Relaxed structures from a DFT study of SiMe4 adsorbed on Si(100)-(2×1), with one H on each dimer atom

They can include metastable forms and reference structures, such as a clean host or a free molecule. Learned potentials proposed many of the starting structures, and made any amorphous part.

A slab (C4H36Si57), relaxed in r2SCAN+rVV10 with the first 32 atoms held:
97
Lattice="10.8715 0 0 0 10.8715 0 0 0 31" pbc="T T F"
H 0.806 0.806 5.006
H 6.239 0.804 5
H 1.912 1.912 5.006
H 7.35 1.914 5
H 3.524 3.524 5.006
H 8.957 3.522 5
H 4.63 4.63 5.006
H 10.068 4.632 5
H 0.804 6.239 5
H 6.242 6.242 5.006
H 7.348 7.348 5.006
H 1.914 7.35 5
H 3.522 8.957 5
H 8.959 8.959 5.006
H 4.632 10.068 5
H 10.066 10.066 5.006
Si 0 0 5.928
Si 5.436 0 5.928
Si 2.718 2.718 5.928
Si 8.154 2.718 5.928
Si 0 5.436 5.928
Si 5.436 5.436 5.928
Si 2.718 8.154 5.928
Si 8.154 8.154 5.928
Si 4.077 1.359 7.287
Si 9.513 1.359 7.287
Si 1.359 4.077 7.287
Si 6.795 4.077 7.287
Si 4.077 6.795 7.287
Si 9.513 6.795 7.287
Si 1.359 9.513 7.287
Si 6.795 9.513 7.287
Si 8.131 0.024 8.644
Si 5.459 2.696 8.643
Si 10.848 2.741 8.644
Si 8.175 5.413 8.643
Si 2.695 5.46 8.644
Si 0.025 8.131 8.643
Si 5.412 8.177 8.644
Si 2.742 10.847 8.643
Si 1.357 1.354 9.915
Si 4.077 4.078 9.918
Si 6.793 6.794 9.918
Si 9.515 9.512 9.916
Si 6.794 1.36 10.084
Si 9.51 4.077 10.083
Si 1.36 6.797 10.086
Si 4.075 9.512 10.085
Si 2.718 2.713 11.225
Si 5.434 5.438 11.238
Si 8.156 8.153 11.228
Si 0.002 10.869 11.237
Si 5.434 0.001 11.483
Si 8.152 2.719 11.487
Si 10.868 5.438 11.481
Si 2.717 8.156 11.491
Si 9.588 1.282 12.725
Si 3.998 1.436 12.723
Si 1.432 3.996 12.709
Si 6.717 4.156 12.729
Si 4.153 6.723 12.734
Si 9.434 6.871 12.725
Si 6.874 9.436 12.715
Si 1.282 9.589 12.737
Si 2.209 0.514 13.948
Si 0.505 2.215 13.94
Si 4.926 3.224 13.943
Si 3.218 4.92 13.928
Si 7.646 5.945 13.949
Si 5.95 7.653 13.941
Si 10.359 8.659 13.948
Si 8.657 10.363 13.942
H 2.586 0.158 15.346
H 0.13 2.602 15.332
H 5.294 2.85 15.341
H 2.813 5.275 15.318
H 8.024 5.572 15.344
H 5.592 8.058 15.329
H 10.723 8.275 15.344
H 8.274 10.74 15.336
H 2.744 7.763 15.794
H 4.891 5.592 16.64
H 3.685 9.008 16.619
C 2.917 8.244 16.761
H 1.992 8.756 17.045
H 1.819 5.21 17.448
H 5.837 6.807 17.498
C 4.996 6.116 17.594
Si 3.423 7.013 18.083
H 5.265 5.371 18.347
C 2.044 5.774 18.355
H 1.124 6.275 18.668
H 2.309 5.054 19.134
H 4.519 8.694 19.553
C 3.733 7.945 19.678
H 2.833 8.464 20.016
H 4.045 7.269 20.479

A slab (C4H36Si57), relaxed in r2SCAN+rVV10 with the first 32 atoms held:
97
Lattice="10.8715 0 0 0 10.8715 0 0 0 31" pbc="T T F"
H 0.806 0.806 5.006
H 6.239 0.804 5
H 1.912 1.912 5.006
H 7.35 1.914 5
H 3.524 3.524 5.006
H 8.957 3.522 5
H 4.63 4.63 5.006
H 10.068 4.632 5
H 0.804 6.239 5
H 6.242 6.242 5.006
H 7.348 7.348 5.006
H 1.914 7.35 5
H 3.522 8.957 5
H 8.959 8.959 5.006
H 4.632 10.068 5
H 10.066 10.066 5.006
Si 0 0 5.928
Si 5.436 0 5.928
Si 2.718 2.718 5.928
Si 8.154 2.718 5.928
Si 0 5.436 5.928
Si 5.436 5.436 5.928
Si 2.718 8.154 5.928
Si 8.154 8.154 5.928
Si 4.077 1.359 7.287
Si 9.513 1.359 7.287
Si 1.359 4.077 7.287
Si 6.795 4.077 7.287
Si 4.077 6.795 7.287
Si 9.513 6.795 7.287
Si 1.359 9.513 7.287
Si 6.795 9.513 7.287
Si 8.13 0.023 8.644
Si 5.458 2.694 8.644
Si 10.849 2.742 8.645
Si 8.179 5.413 8.643
Si 2.695 5.459 8.644
Si 0.024 8.129 8.643
Si 5.413 8.177 8.644
Si 2.742 10.849 8.644
Si 1.361 1.36 9.919
Si 4.077 4.076 9.919
Si 6.798 6.795 9.917
Si 9.512 9.509 9.916
Si 6.793 1.359 10.084
Si 9.514 4.078 10.086
Si 1.359 6.794 10.086
Si 4.077 9.514 10.085
Si 2.718 2.72 11.238
Si 5.44 5.434 11.229
Si 8.156 8.152 11.237
Si 0.002 10.867 11.228
Si 5.435 0 11.488
Si 8.152 2.719 11.482
Si 0 5.437 11.49
Si 2.719 8.154 11.484
Si 9.587 1.278 12.713
Si 4.001 1.437 12.731
Si 1.436 4.004 12.733
Si 6.718 4.153 12.726
Si 4.158 6.718 12.717
Si 9.437 6.871 12.734
Si 6.872 9.435 12.727
Si 1.282 9.588 12.725
Si 2.21 0.505 13.945
Si 0.502 2.203 13.932
Si 4.931 3.226 13.949
Si 3.233 4.934 13.942
Si 7.646 5.941 13.948
Si 5.943 7.644 13.943
Si 10.365 8.663 13.95
Si 8.662 10.366 13.943
H 2.58 0.13 15.343
H 0.1 2.566 15.321
H 5.31 2.852 15.344
H 2.873 5.335 15.331
H 8.017 5.56 15.344
H 5.559 8.02 15.337
H 10.742 8.295 15.345
H 8.287 10.752 15.336
H 0.1 5.025 15.941
H 2.231 2.823 16.632
H 1.037 6.246 16.803
C 0.281 5.467 16.925
H 10.227 5.954 17.243
H 10.076 2.406 17.513
H 3.214 3.998 17.503
C 2.376 3.305 17.602
Si 0.823 4.183 18.181
H 2.672 2.528 18.313
C 10.322 2.934 18.437
H 9.41 3.42 18.792
H 10.607 2.184 19.179
H 1.984 5.774 19.701
C 1.18 5.042 19.807
H 0.298 5.571 20.177
H 1.482 4.327 20.575

A slab (C4H36Si57), relaxed in r2SCAN+rVV10 with the first 32 atoms held:
97
Lattice="10.8715 0 0 0 10.8715 0 0 0 31" pbc="T T F"
H 0.806 0.806 5.006
H 6.239 0.804 5
H 1.912 1.912 5.006
H 7.35 1.914 5
H 3.524 3.524 5.006
H 8.957 3.522 5
H 4.63 4.63 5.006
H 10.068 4.632 5
H 0.804 6.239 5
H 6.242 6.242 5.006
H 7.348 7.348 5.006
H 1.914 7.35 5
H 3.522 8.957 5
H 8.959 8.959 5.006
H 4.632 10.068 5
H 10.066 10.066 5.006
Si 0 0 5.928
Si 5.436 0 5.928
Si 2.718 2.718 5.928
Si 8.154 2.718 5.928
Si 0 5.436 5.928
Si 5.436 5.436 5.928
Si 2.718 8.154 5.928
Si 8.154 8.154 5.928
Si 4.077 1.359 7.287
Si 9.513 1.359 7.287
Si 1.359 4.077 7.287
Si 6.795 4.077 7.287
Si 4.077 6.795 7.287
Si 9.513 6.795 7.287
Si 1.359 9.513 7.287
Si 6.795 9.513 7.287
Si 8.13 0.024 8.644
Si 5.459 2.696 8.644
Si 10.848 2.741 8.643
Si 8.176 5.413 8.643
Si 2.696 5.459 8.644
Si 0.025 8.131 8.643
Si 5.411 8.178 8.643
Si 2.741 10.848 8.644
Si 1.359 1.359 9.916
Si 4.077 4.079 9.92
Si 6.79 6.793 9.916
Si 9.514 9.514 9.915
Si 6.793 1.359 10.084
Si 9.512 4.076 10.082
Si 1.362 6.796 10.085
Si 4.076 9.511 10.085
Si 0 0.002 11.233
Si 2.718 2.716 11.232
Si 5.432 5.439 11.24
Si 8.151 8.154 11.224
Si 5.434 0 11.485
Si 8.152 2.718 11.484
Si 0.002 5.434 11.479
Si 2.72 8.153 11.491
Si 9.588 1.284 12.725
Si 3.997 1.434 12.726
Si 1.435 3.999 12.722
Si 6.718 4.153 12.726
Si 4.153 6.72 12.742
Si 9.433 6.867 12.71
Si 6.872 9.434 12.718
Si 1.284 9.592 12.726
Si 2.206 0.513 13.949
Si 0.503 2.215 13.945
Si 4.928 3.222 13.944
Si 3.222 4.921 13.947
Si 7.652 5.941 13.941
Si 5.954 7.647 13.947
Si 10.355 8.66 13.921
Si 8.657 10.365 13.938
H 2.581 0.147 15.346
H 0.126 2.597 15.338
H 5.305 2.843 15.338
H 2.833 5.274 15.344
H 8.039 5.566 15.334
H 5.604 8.034 15.343
H 10.722 8.268 15.309
H 8.284 10.733 15.337
H 2.423 8.187 15.714
H 0.074 6.404 16.701
H 3.559 7.271 16.704
C 2.867 8.116 16.712
H 3.455 9.023 16.876
H 10.827 9.599 17.17
H 1.192 5.468 17.691
C 0.556 6.358 17.68
Si 1.564 7.896 18.041
C 0.465 9.412 18.117
H 10.644 6.212 18.428
H 1.052 10.303 18.357
H 10.57 9.306 18.889
H 3.073 6.812 19.696
C 2.418 7.686 19.696
H 3.029 8.558 19.94
H 1.693 7.556 20.503
